Relaxed crystal structures

MgBeSn2P4 (I-4), relaxed in r2SCAN:
{"group": "I-4", "cell": {"a": 5.613, "c": 11.34}, "sites": [["Mg", "2a", 0, 0, 0], ["Be", "2c", 0, 0.5, 0.25], ["Sn", "2b", 0, 0, 0.5], ["Sn", "2d", 0, 0.5, 0.75], ["P", "8g", 0.2251, 0.2739, 0.1346]]}

Mg2Si2AsP3 (C2), relaxed in r2SCAN:
{"group": "C2", "cell": {"a": 11.771, "b": 5.752, "c": 5.788, "beta": 118.86}, "sites": [["Mg", "4c", 0.129, 0, 0.8723], ["Si", "4c", 0.127, 0.512, 0.3821], ["As", "2a", 0, 0.2937, 0], ["P", "2b", 0, 0.7171, 0.5], ["P", "4c", 0.2502, 0.2594, 0.7063]]}

Cu2MgGeTe4 (I-42m), relaxed in r2SCAN:
{"group": "I-42m", "cell": {"a": 6.167, "c": 11.964}, "sites": [["Cu", "4d", 0, 0.5, 0.25], ["Mg", "2a", 0, 0, 0], ["Ge", "2b", 0, 0, 0.5], ["Te", "8i", 0.2378, 0.2378, 0.3639]]}

MgHg4Te5 (I-4m2), relaxed in r2SCAN:
{"group": "I-4m2", "cell": {"a": 4.641, "c": 32.626}, "sites": [["Mg", "2a", 0, 0, 0], ["Hg", "4e", 0, 0, 0.1996], ["Hg", "4e", 0, 0, 0.4012], ["Te", "2c", 0, 0.5, 0.25], ["Te", "4f", 0, 0.5, 0.048], ["Te", "4f", 0, 0.5, 0.6492]]}

MgHg4Te5 (I-4), relaxed in r2SCAN:
{"group": "I-4", "cell": {"a": 10.355, "c": 6.552}, "sites": [["Mg", "2a", 0, 0, 0], ["Hg", "8g", 0.2005, 0.3998, -0.0004], ["Te", "2c", 0, 0.5, 0.25], ["Te", "8g", 0.1978, 0.9015, 0.2465]]}
